Relaxed structures from a DFT study of Ar on Cu's site at the 1/2⟨110⟩ edge dislocation in Cu (Fm-3m)

They can include metastable forms and reference structures, such as a clean host or a free molecule. Learned potentials proposed many of the starting structures, and made any amorphous part.

The defect in the dipole's cell (ArCu743), relaxed in PBEsol with the first 504 atoms held:
744
Lattice="39.2928 0 0 0.0652 24.6673 2.1821 0 0 8.7284" pbc="T T T"
Cu 5.089 1.185 0.643
Cu 7.713 1.241 0.63
Cu 12.999 1.242 0.629
Cu 15.63 1.194 0.639
Cu 10.354 1.254 0.627
Cu 18.799 7.198 0.646
Cu 23.487 0.863 0.704
Cu 20.872 0.974 0.684
Cu 2.47 1.083 0.664
Cu 18.251 1.096 0.66
Cu 4.413 7.314 0.707
Cu 16.393 7.328 0.745
Cu 6.801 7.376 0.841
Cu 14.007 7.36 0.882
Cu 9.194 7.347 0.952
Cu 11.606 7.337 0.968
Cu 11.69 3.262 1.247
Cu 1.09 3.043 1.344
Cu 19.637 3.057 1.338
Cu 3.714 3.163 1.313
Cu 6.355 3.248 1.277
Cu 14.358 3.248 1.267
Cu 17.007 3.177 1.303
Cu 9.016 3.266 1.251
Cu 25.071 9.005 1.345
Cu 27.552 8.967 1.328
Cu 30.038 8.955 1.322
Cu 32.524 8.962 1.328
Cu 35.009 8.998 1.342
Cu 22.25 2.94 1.364
Cu 24.846 2.852 1.379
Cu 22.6 9.085 1.366
Cu 37.483 9.075 1.36
Cu 0.648 9.191 1.385
Cu 20.147 9.207 1.397
Cu 3.089 9.328 1.43
Cu 17.708 9.346 1.448
Cu 22.742 15.31 1.433
Cu 5.526 9.432 1.498
Cu 15.269 9.433 1.52
Cu 20.303 15.45 1.482
Cu 2.964 15.559 1.514
Cu 5.437 15.64 1.531
Cu 15.375 15.643 1.532
Cu 17.848 15.568 1.511
Cu 7.921 15.679 1.546
Cu 12.893 15.679 1.548
Cu 10.399 9.442 1.607
Cu 12.832 9.444 1.587
Cu 7.966 9.455 1.571
Cu 10.407 15.689 1.554
Cu 10.356 5.27 1.825
Cu 13.034 5.269 1.841
Cu 4.961 5.233 1.935
Cu 15.742 5.24 1.909
Cu 7.671 5.276 1.856
Cu 21.044 5.02 2.031
Cu 38.989 5.01 2.039
Cu 2.3 5.124 2.001
Cu 18.425 5.138 1.986
Cu 28.745 4.833 2.072
Cu 31.298 4.831 2.073
Cu 23.625 4.925 2.056
Cu 26.189 4.862 2.068
Cu 33.853 4.858 2.071
Cu 36.414 4.918 2.061
Cu 23.883 11.112 2.106
Cu 26.346 11.054 2.075
Cu 21.429 11.22 2.137
Cu 38.665 11.208 2.132
Cu 1.818 11.341 2.164
Cu 18.982 11.357 2.171
Cu 4.266 11.46 2.203
Cu 6.72 11.522 2.248
Cu 16.533 11.468 2.212
Cu 21.652 17.459 2.234
Cu 22.181 23.559 2.213
Cu 19.561 23.681 2.189
Cu 3.9 23.779 2.171
Cu 16.947 23.789 2.17
Cu 6.506 23.856 2.16
Cu 9.114 23.892 2.158
Cu 11.727 23.894 2.159
Cu 14.338 23.862 2.16
Cu 9.175 11.532 2.286
Cu 11.625 11.528 2.291
Cu 14.078 11.518 2.26
Cu 19.193 17.585 2.266
Cu 4.123 17.67 2.273
Cu 6.636 17.729 2.274
Cu 14.188 17.732 2.275
Cu 16.699 17.677 2.273
Cu 9.154 17.755 2.276
Cu 11.671 17.755 2.277
Cu 3.779 1.138 2.835
Cu 6.399 1.22 2.817
Cu 14.316 1.224 2.814
Cu 16.941 1.15 2.831
Cu 9.031 1.251 2.81
Cu 11.678 1.251 2.809
Cu 24.998 6.94 2.784
Cu 27.512 6.899 2.781
Cu 30.03 6.886 2.78
Cu 32.547 6.896 2.782
Cu 35.064 6.934 2.784
Cu 22.495 7.017 2.787
Cu 37.572 7.008 2.784
Cu 0.765 7.115 2.794
Cu 20.02 7.13 2.805
Cu 3.209 7.248 2.841
Cu 22.18 0.915 2.877
Cu 19.562 1.036 2.854
Cu 17.591 7.269 2.869
Cu 22.69 13.235 2.871
Cu 20.244 13.369 2.907
Cu 3.01 13.484 2.937
Cu 17.794 13.494 2.938
Cu 5.608 7.36 2.953
Cu 15.2 7.36 2.996
Cu 5.47 13.57 2.965
Cu 7.936 13.607 2.993
Cu 10.403 13.612 3.007
Cu 12.869 13.604 2.997
Cu 15.334 13.572 2.97
Cu 20.692 19.578 3.042
Cu 18.099 19.684 3.009
Cu 5.306 19.753 2.991
Cu 7.864 19.8 2.985
Cu 10.417 19.815 2.985
Cu 12.971 19.803 2.987
Cu 15.529 19.76 2.993
Cu 12.81 7.347 3.118
Cu 7.995 7.365 3.088
Cu 10.399 7.336 3.155
Cu 7.683 3.263 3.444
Cu 10.353 3.264 3.428
Cu 13.026 3.259 3.437
Cu 20.946 2.996 3.534
Cu 39.077 2.984 3.539
Cu 2.4 3.104 3.512
Cu 18.324 3.12 3.504
Cu 5.032 3.214 3.477
Cu 15.685 3.222 3.467
Cu 23.833 9.04 3.537
Cu 26.311 8.982 3.518
Cu 28.795 8.958 3.506
Cu 31.281 8.956 3.506
Cu 33.767 8.975 3.517
Cu 36.248 9.031 3.533
Cu 26.14 2.821 3.565
Cu 23.549 2.892 3.555
Cu 21.371 9.142 3.562
Cu 38.715 9.129 3.553
Cu 1.87 9.259 3.587
Cu 18.926 9.278 3.602
Cu 4.307 9.389 3.643
Cu 21.523 15.38 3.643
Cu 14.05 9.445 3.74
Cu 16.489 9.4 3.664
Cu 6.747 9.452 3.719
Cu 19.077 15.513 3.68
Cu 4.199 15.605 3.705
Cu 16.613 15.611 3.704
Cu 6.678 15.664 3.721
Cu 9.164 15.687 3.733
Cu 11.65 15.686 3.735
Cu 14.135 15.665 3.723
Cu 22.108 21.536 3.732
Cu 19.487 21.659 3.703
Cu 3.956 21.751 3.683
Cu 6.545 21.821 3.673
Cu 14.296 21.827 3.674
Cu 16.885 21.76 3.683
Cu 9.128 21.856 3.671
Cu 11.711 21.858 3.672
Cu 9.183 9.448 3.778
Cu 11.615 9.441 3.786
Cu 9.018 5.274 4.016
Cu 11.693 5.269 4.009
Cu 17.093 5.196 4.133
Cu 6.315 5.265 4.074
Cu 14.385 5.262 4.051
Cu 24.909 4.889 4.246
Cu 35.132 4.884 4.25
Cu 22.338 4.968 4.228
Cu 37.699 4.961 4.234
Cu 0.993 5.065 4.204
Cu 19.741 5.077 4.194
Cu 3.622 5.183 4.154
Cu 27.468 4.844 4.253
Cu 30.021 4.828 4.255
Cu 25.114 11.077 4.273
Cu 22.654 11.16 4.304
Cu 0.595 11.273 4.329
Cu 20.205 11.288 4.336
Cu 5.203 23.822 4.347
Cu 15.642 23.831 4.346
Cu 7.809 23.879 4.34
Cu 10.42 23.897 4.341
Cu 13.033 23.882 4.341
Cu 3.041 11.406 4.365
Cu 17.758 11.419 4.373
Cu 5.492 11.499 4.407
Cu 15.305 11.501 4.418
Cu 22.862 17.388 4.38
Cu 20.428 17.526 4.438
Cu 23.492 23.503 4.407
Cu 20.87 23.62 4.383
Cu 18.253 23.739 4.361
Cu 7.948 11.531 4.452
Cu 10.4 11.53 4.475
Cu 12.851 11.526 4.461
Cu 17.949 17.636 4.453
Cu 5.379 17.704 4.455
Cu 7.895 17.745 4.457
Cu 12.93 17.747 4.459
Cu 15.445 17.709 4.456
Cu 10.413 17.758 4.459
Cu 20.872 0.974 5.048
Cu 2.47 1.083 5.029
Cu 18.251 1.096 5.024
Cu 5.089 1.185 5.007
Cu 7.713 1.241 4.994
Cu 12.999 1.242 4.993
Cu 15.63 1.194 5.003
Cu 10.354 1.254 4.991
Cu 26.254 6.915 4.964
Cu 28.771 6.889 4.962
Cu 31.288 6.888 4.963
Cu 33.806 6.911 4.966
Cu 23.744 6.974 4.967
Cu 36.32 6.966 4.966
Cu 21.253 7.069 4.975
Cu 38.819 7.058 4.969
Cu 1.993 7.179 4.992
Cu 18.799 7.198 5.011
Cu 23.916 13.183 5.031
Cu 23.487 0.863 5.068
Cu 4.413 7.314 5.071
Cu 16.393 7.328 5.109
Cu 21.467 13.3 5.072
Cu 1.784 13.423 5.105
Cu 19.02 13.436 5.105
Cu 4.239 13.533 5.133
Cu 16.565 13.54 5.136
Cu 6.801 7.376 5.206
Cu 14.007 7.36 5.246
Cu 6.703 13.594 5.162
Cu 9.17 13.612 5.185
Cu 11.636 13.61 5.187
Cu 14.101 13.593 5.167
Cu 22.005 19.517 5.248
Cu 19.391 19.634 5.205
Cu 4.023 19.717 5.18
Cu 16.812 19.727 5.182
Cu 6.586 19.781 5.169
Cu 9.141 19.811 5.166
Cu 11.694 19.812 5.167
Cu 14.249 19.785 5.171
Cu 9.194 7.347 5.316
Cu 11.606 7.337 5.332
Cu 6.355 3.248 5.641
Cu 14.358 3.248 5.632
Cu 9.016 3.266 5.615
Cu 11.69 3.262 5.612
Cu 22.25 2.94 5.728
Cu 24.846 2.852 5.743
Cu 1.09 3.043 5.708
Cu 19.637 3.057 5.702
Cu 3.714 3.163 5.677
Cu 17.007 3.177 5.668
Cu 25.071 9.005 5.709
Cu 27.552 8.967 5.693
Cu 30.038 8.955 5.686
Cu 32.524 8.962 5.692
Cu 35.009 8.998 5.707
Cu 22.6 9.085 5.73
Cu 37.483 9.075 5.724
Cu 0.648 9.191 5.75
Cu 20.147 9.207 5.761
Cu 3.089 9.328 5.794
Cu 17.708 9.346 5.812
Cu 22.742 15.31 5.798
Cu 20.303 15.45 5.846
Cu 5.526 9.432 5.862
Cu 15.269 9.433 5.884
Cu 7.966 9.455 5.936
Cu 2.964 15.559 5.878
Cu 5.437 15.64 5.896
Cu 15.375 15.643 5.896
Cu 17.848 15.568 5.875
Cu 7.921 15.679 5.91
Cu 10.407 15.689 5.918
Cu 12.893 15.679 5.912
Cu 20.795 21.598 5.898
Cu 18.184 21.713 5.874
Cu 5.251 21.791 5.859
Cu 7.837 21.843 5.854
Cu 13.003 21.847 5.855
Cu 15.589 21.798 5.86
Cu 10.42 21.861 5.854
Cu 10.399 9.442 5.971
Cu 12.832 9.444 5.951
Cu 7.671 5.276 6.22
Cu 10.356 5.27 6.189
Cu 13.034 5.268 6.205
Cu 18.425 5.138 6.35
Cu 4.961 5.233 6.299
Cu 15.742 5.24 6.273
Cu 28.745 4.833 6.436
Cu 31.298 4.831 6.437
Cu 23.625 4.925 6.421
Cu 26.189 4.862 6.432
Cu 33.853 4.858 6.435
Cu 36.414 4.918 6.425
Cu 21.044 5.02 6.395
Cu 38.989 5.01 6.403
Cu 2.3 5.124 6.365
Cu 26.346 11.054 6.439
Cu 23.883 11.112 6.471
Cu 21.429 11.22 6.501
Cu 38.665 11.208 6.496
Cu 1.818 11.341 6.528
Cu 18.982 11.357 6.535
Cu 3.9 23.779 6.536
Cu 16.947 23.789 6.534
Cu 6.506 23.856 6.524
Cu 9.114 23.892 6.523
Cu 11.727 23.894 6.523
Cu 14.338 23.862 6.525
Cu 4.266 11.46 6.567
Cu 6.72 11.522 6.612
Cu 9.175 11.532 6.65
Cu 14.078 11.518 6.624
Cu 16.533 11.468 6.577
Cu 21.652 17.459 6.599
Cu 19.193 17.585 6.631
Cu 4.123 17.67 6.637
Cu 6.636 17.729 6.638
Cu 14.188 17.732 6.639
Cu 16.699 17.677 6.637
Cu 9.154 17.755 6.641
Cu 11.671 17.755 6.642
Cu 22.181 23.559 6.577
Cu 19.561 23.681 6.553
Cu 11.625 11.528 6.655
Cu 24.998 6.94 7.148
Cu 27.512 6.899 7.145
Cu 30.03 6.886 7.144
Cu 32.547 6.896 7.146
Cu 35.064 6.934 7.148
Cu 37.572 7.008 7.148
Cu 22.18 0.915 7.241
Cu 19.562 1.036 7.218
Cu 3.779 1.138 7.199
Cu 6.399 1.22 7.181
Cu 14.316 1.224 7.178
Cu 16.941 1.15 7.195
Cu 9.031 1.251 7.173
Cu 11.678 1.251 7.173
Cu 22.495 7.017 7.151
Cu 0.765 7.115 7.157
Cu 20.02 7.13 7.168
Cu 3.209 7.248 7.204
Cu 17.591 7.269 7.233
Cu 22.69 13.235 7.235
Cu 5.608 7.36 7.316
Cu 20.244 13.369 7.271
Cu 3.01 13.484 7.302
Cu 17.794 13.494 7.303
Cu 5.47 13.57 7.33
Cu 15.334 13.572 7.334
Cu 7.864 19.8 7.349
Cu 10.417 19.815 7.349
Cu 15.2 7.36 7.36
Cu 7.936 13.607 7.357
Cu 10.403 13.612 7.371
Cu 12.869 13.604 7.362
Cu 20.692 19.578 7.406
Cu 18.099 19.684 7.374
Cu 5.306 19.753 7.355
Cu 12.971 19.803 7.351
Cu 15.529 19.76 7.357
Cu 10.399 7.336 7.519
Cu 12.809 7.347 7.482
Cu 7.995 7.365 7.452
Cu 5.032 3.214 7.841
Cu 15.685 3.222 7.83
Cu 7.683 3.263 7.808
Cu 10.353 3.264 7.792
Cu 13.026 3.259 7.801
Cu 26.14 2.821 7.929
Cu 23.549 2.892 7.919
Cu 20.946 2.996 7.898
Cu 39.077 2.984 7.902
Cu 2.4 3.104 7.875
Cu 18.324 3.12 7.868
Cu 23.833 9.04 7.901
Cu 26.311 8.982 7.882
Cu 28.795 8.958 7.869
Cu 31.281 8.956 7.869
Cu 33.767 8.975 7.881
Cu 36.248 9.031 7.896
Cu 21.371 9.142 7.926
Cu 38.715 9.129 7.917
Cu 1.87 9.259 7.951
Cu 18.926 9.278 7.965
Cu 4.307 9.389 8.007
Cu 16.489 9.4 8.028
Cu 21.523 15.379 8.007
Cu 19.077 15.513 8.045
Cu 3.956 21.751 8.048
Cu 6.545 21.821 8.037
Cu 14.296 21.827 8.038
Cu 16.885 21.76 8.048
Cu 9.128 21.856 8.036
Cu 11.711 21.858 8.036
Cu 9.183 9.448 8.142
Cu 14.05 9.445 8.104
Cu 6.747 9.452 8.083
Cu 4.199 15.605 8.07
Cu 16.613 15.611 8.069
Cu 6.678 15.664 8.086
Cu 9.164 15.687 8.098
Cu 11.65 15.686 8.099
Cu 14.135 15.665 8.088
Cu 22.108 21.536 8.097
Cu 19.487 21.659 8.067
Cu 11.615 9.441 8.15
Cu 6.315 5.265 8.438
Cu 9.018 5.274 8.38
Cu 11.693 5.269 8.373
Cu 14.385 5.262 8.414
Cu 3.622 5.183 8.518
Cu 17.093 5.196 8.497
Cu 27.468 4.844 8.616
Cu 30.021 4.828 8.618
Cu 24.909 4.889 8.609
Cu 35.132 4.884 8.613
Cu 22.338 4.968 8.592
Cu 37.699 4.961 8.597
Cu 0.993 5.065 8.568
Cu 19.741 5.077 8.558
Cu 25.114 11.077 8.637
Cu 22.654 11.16 8.668
Cu 0.595 11.273 8.693
Cu 20.205 11.288 8.699
Cu 3.041 11.406 8.729
Cu 17.758 11.419 8.737
Cu 22.862 17.388 8.744
Cu 20.87 23.62 8.748
Cu 18.253 23.739 8.725
Cu 5.203 23.822 8.711
Cu 15.642 23.831 8.711
Cu 7.809 23.879 8.705
Cu 10.42 23.897 8.706
Cu 13.033 23.882 8.706
Cu 5.492 11.499 8.771
Cu 7.948 11.531 8.816
Cu 10.4 11.53 8.839
Cu 12.851 11.526 8.825
Cu 15.305 11.501 8.782
Cu 20.428 17.526 8.803
Cu 17.949 17.636 8.818
Cu 5.379 17.704 8.82
Cu 7.895 17.745 8.822
Cu 12.93 17.747 8.823
Cu 15.445 17.709 8.821
Cu 10.413 17.758 8.824
Cu 23.492 23.503 8.771
Cu 26.254 6.915 9.328
Cu 28.771 6.889 9.326
Cu 31.288 6.888 9.327
Cu 33.806 6.911 9.329
Cu 23.744 6.974 9.331
Cu 36.32 6.966 9.33
Cu 21.253 7.069 9.338
Cu 38.819 7.058 9.332
Cu 1.993 7.179 9.356
Cu 23.916 13.183 9.396
Cu 21.467 13.3 9.436
Cu 1.784 13.423 9.47
Cu 19.02 13.436 9.47
Cu 4.239 13.533 9.498
Cu 16.565 13.54 9.501
Cu 6.703 13.594 9.527
Cu 9.17 13.612 9.549
Cu 14.101 13.593 9.532
Cu 4.023 19.717 9.545
Cu 16.812 19.727 9.546
Cu 6.586 19.781 9.534
Cu 9.141 19.811 9.531
Cu 11.694 19.812 9.532
Cu 14.249 19.785 9.536
Cu 11.636 13.61 9.552
Cu 22.005 19.517 9.613
Cu 19.391 19.634 9.57
Cu 18.184 21.713 10.239
Cu 5.251 21.791 10.224
Cu 7.837 21.843 10.218
Cu 13.003 21.847 10.22
Cu 15.589 21.798 10.224
Cu 10.42 21.861 10.219
Cu 20.795 21.598 10.263
Cu 31.323 0.743 0.693
Cu 26.089 0.796 0.713
Cu 28.692 0.77 0.713
Cu 33.921 0.78 0.69
Cu 36.546 0.879 0.696
Cu 39.152 0.973 0.683
Cu 27.431 2.808 1.383
Cu 30.021 2.783 1.378
Cu 32.598 2.796 1.376
Cu 35.179 2.849 1.371
Cu 37.778 2.94 1.364
Cu 25.175 15.212 1.371
Cu 34.925 15.181 1.388
Cu 37.357 15.316 1.449
Cu 0.506 15.442 1.489
Cu 28.826 17.274 1.947
Cu 31.21 17.225 1.979
Cu 26.442 17.267 2.036
Cu 28.811 11.028 2.057
Cu 31.277 11.02 2.06
Cu 33.746 11.036 2.082
Cu 36.211 11.101 2.107
Cu 33.646 17.148 2.095
Cu 24.06 17.326 2.153
Cu 36.015 17.342 2.184
Cu 38.454 17.459 2.243
Cu 27.406 23.42 2.243
Cu 30.016 23.433 2.244
Cu 32.721 23.367 2.204
Cu 24.792 23.467 2.236
Cu 35.397 23.504 2.219
Cu 37.99 23.573 2.202
Cu 1.302 23.68 2.191
Cu 1.632 17.572 2.264
Cu 25.14 13.145 2.828
Cu 27.593 13.107 2.788
Cu 30.047 13.1 2.775
Cu 32.499 13.09 2.8
Cu 34.957 13.128 2.84
Cu 30.017 0.741 2.879
Cu 24.786 0.825 2.893
Cu 27.392 0.774 2.896
Cu 32.623 0.755 2.869
Cu 35.227 0.816 2.869
Cu 37.845 0.919 2.872
Cu 1.166 1.029 2.858
Cu 37.409 13.23 2.875
Cu 0.56 13.36 2.909
Cu 36.912 19.467 3.026
Cu 0.2 19.572 3.015
Cu 2.755 19.673 3.001
Cu 23.315 19.459 3.093
Cu 34.274 19.343 3.229
Cu 25.984 19.382 3.172
Cu 28.636 19.365 3.22
Cu 31.25 19.351 3.342
Cu 36.474 2.887 3.549
Cu 26.393 15.189 3.518
Cu 28.826 15.178 3.471
Cu 31.262 15.169 3.49
Cu 28.729 2.786 3.561
Cu 31.309 2.78 3.56
Cu 33.887 2.814 3.557
Cu 33.698 15.148 3.558
Cu 36.141 15.245 3.603
Cu 23.957 15.252 3.586
Cu 38.576 15.38 3.652
Cu 1.733 15.502 3.685
Cu 35.473 21.44 3.738
Cu 38.082 21.55 3.713
Cu 1.379 21.657 3.7
Cu 32.756 21.341 3.752
Cu 24.724 21.434 3.77
Cu 27.351 21.395 3.799
Cu 29.989 21.389 3.814
Cu 30.028 17.273 4.124
Cu 27.576 11.035 4.246
Cu 30.044 11.023 4.237
Cu 27.634 17.272 4.165
Cu 32.439 17.282 4.166
Cu 32.574 4.84 4.254
Cu 32.512 11.026 4.252
Cu 34.98 11.063 4.276
Cu 37.44 11.15 4.3
Cu 34.827 17.247 4.328
Cu 25.253 17.283 4.278
Cu 37.237 17.397 4.4
Cu 0.396 17.516 4.437
Cu 26.098 23.436 4.426
Cu 28.72 23.408 4.429
Cu 31.393 23.372 4.382
Cu 34.042 23.409 4.372
Cu 36.681 23.516 4.392
Cu 39.291 23.624 4.381
Cu 2.603 23.733 4.364
Cu 2.878 17.622 4.451
Cu 39.149 0.971 5.047
Cu 26.367 13.121 4.988
Cu 28.818 13.099 4.959
Cu 31.272 13.093 4.967
Cu 33.729 13.099 5.006
Cu 36.185 13.172 5.04
Cu 28.71 0.748 5.066
Cu 31.321 0.737 5.063
Cu 26.092 0.793 5.078
Cu 33.925 0.778 5.058
Cu 36.531 0.862 5.051
Cu 38.63 13.295 5.074
Cu 35.664 19.399 5.22
Cu 38.216 19.518 5.198
Cu 1.48 19.624 5.187
Cu 24.646 19.412 5.312
Cu 27.321 19.37 5.385
Cu 29.925 19.358 5.41
Cu 32.779 19.361 5.39
Cu 30.039 15.176 5.649
Cu 27.436 2.8 5.745
Cu 30.019 2.78 5.742
Cu 32.598 2.793 5.741
Cu 35.18 2.848 5.735
Cu 37.773 2.934 5.726
Cu 25.175 15.212 5.735
Cu 27.609 15.181 5.671
Cu 32.478 15.167 5.688
Cu 34.922 15.194 5.761
Cu 37.357 15.314 5.812
Cu 0.507 15.442 5.852
Cu 31.372 21.353 5.919
Cu 34.141 21.378 5.88
Cu 23.411 21.482 5.933
Cu 36.78 21.496 5.902
Cu 0.086 21.603 5.888
Cu 2.671 21.707 5.873
Cu 26.036 21.406 5.968
Cu 28.679 21.391 5.991
Cu 28.832 17.275 6.312
Cu 31.239 17.263 6.299
Cu 28.809 11.025 6.421
Cu 31.277 11.021 6.424
Cu 33.746 11.036 6.447
Cu 33.623 17.242 6.435
Cu 26.444 17.268 6.399
Cu 36.211 11.099 6.471
Cu 24.061 17.326 6.517
Cu 36.025 17.33 6.548
Cu 32.72 23.405 6.533
Cu 38.459 17.457 6.606
Cu 1.633 17.572 6.627
Cu 27.412 23.414 6.61
Cu 30.071 23.379 6.586
Cu 24.793 23.465 6.601
Cu 35.355 23.457 6.56
Cu 37.983 23.568 6.568
Cu 1.3 23.678 6.555
Cu 30.04 13.092 7.137
Cu 30.014 0.743 7.243
Cu 32.623 0.749 7.241
Cu 35.229 0.822 7.236
Cu 37.841 0.917 7.231
Cu 1.164 1.029 7.221
Cu 25.139 13.145 7.192
Cu 27.592 13.108 7.152
Cu 32.499 13.091 7.162
Cu 34.959 13.126 7.204
Cu 37.412 13.225 7.237
Cu 24.788 0.825 7.257
Cu 27.399 0.768 7.254
Cu 0.561 13.359 7.273
Cu 34.403 19.351 7.327
Cu 36.946 19.463 7.39
Cu 0.207 19.571 7.373
Cu 2.756 19.672 7.364
Cu 25.984 19.383 7.528
Cu 31.253 19.357 7.464
Cu 23.315 19.458 7.456
Cu 28.645 19.367 7.589
Cu 31.243 15.146 7.835
Cu 28.821 15.185 7.834
Cu 28.727 2.788 7.925
Cu 31.309 2.782 7.923
Cu 33.887 2.816 7.92
Cu 36.476 2.89 7.914
Cu 26.391 15.19 7.883
Cu 33.705 15.152 7.903
Cu 36.15 15.236 7.965
Cu 23.957 15.253 7.951
Cu 38.578 15.378 8.017
Cu 1.733 15.502 8.049
Cu 32.772 21.424 7.964
Cu 24.722 21.435 8.132
Cu 35.454 21.436 8.085
Cu 38.085 21.55 8.076
Cu 1.382 21.657 8.063
Cu 27.355 21.392 8.158
Cu 30.042 21.368 8.159
Cu 32.421 17.151 8.526
Cu 27.638 17.273 8.528
Cu 30.042 17.297 8.48
Cu 32.574 4.841 8.618
Cu 27.576 11.035 8.611
Cu 30.043 11.021 8.601
Cu 32.512 11.024 8.615
Cu 34.98 11.061 8.64
Cu 25.254 17.286 8.642
Cu 37.44 11.15 8.665
Cu 34.838 17.247 8.671
Cu 34.041 23.414 8.749
Cu 36.672 23.513 8.743
Cu 39.291 23.624 8.743
Cu 2.603 23.733 8.728
Cu 37.242 17.396 8.766
Cu 0.397 17.516 8.803
Cu 2.877 17.622 8.814
Cu 26.101 23.434 8.788
Cu 28.738 23.394 8.774
Cu 31.401 23.366 8.765
Cu 28.818 13.099 9.322
Cu 31.27 13.084 9.328
Cu 26.367 13.122 9.352
Cu 33.728 13.096 9.366
Cu 36.186 13.171 9.404
Cu 38.631 13.294 9.439
Cu 35.719 19.401 9.572
Cu 38.247 19.518 9.567
Cu 1.488 19.624 9.552
Cu 24.638 19.413 9.674
Cu 27.282 19.369 9.742
Ar 32.802 19.464 9.688
Cu 29.877 19.361 9.785
Cu 27.609 15.182 10.035
Cu 30.036 15.168 10.008
Cu 32.47 15.142 10.053
Cu 2.671 21.709 10.239
Cu 26.033 21.409 10.332
Cu 28.659 21.395 10.347
Cu 23.412 21.484 10.299
Cu 34.251 21.48 10.328
Cu 36.795 21.5 10.264
Cu 0.09 21.606 10.253
Cu 31.234 21.443 10.394
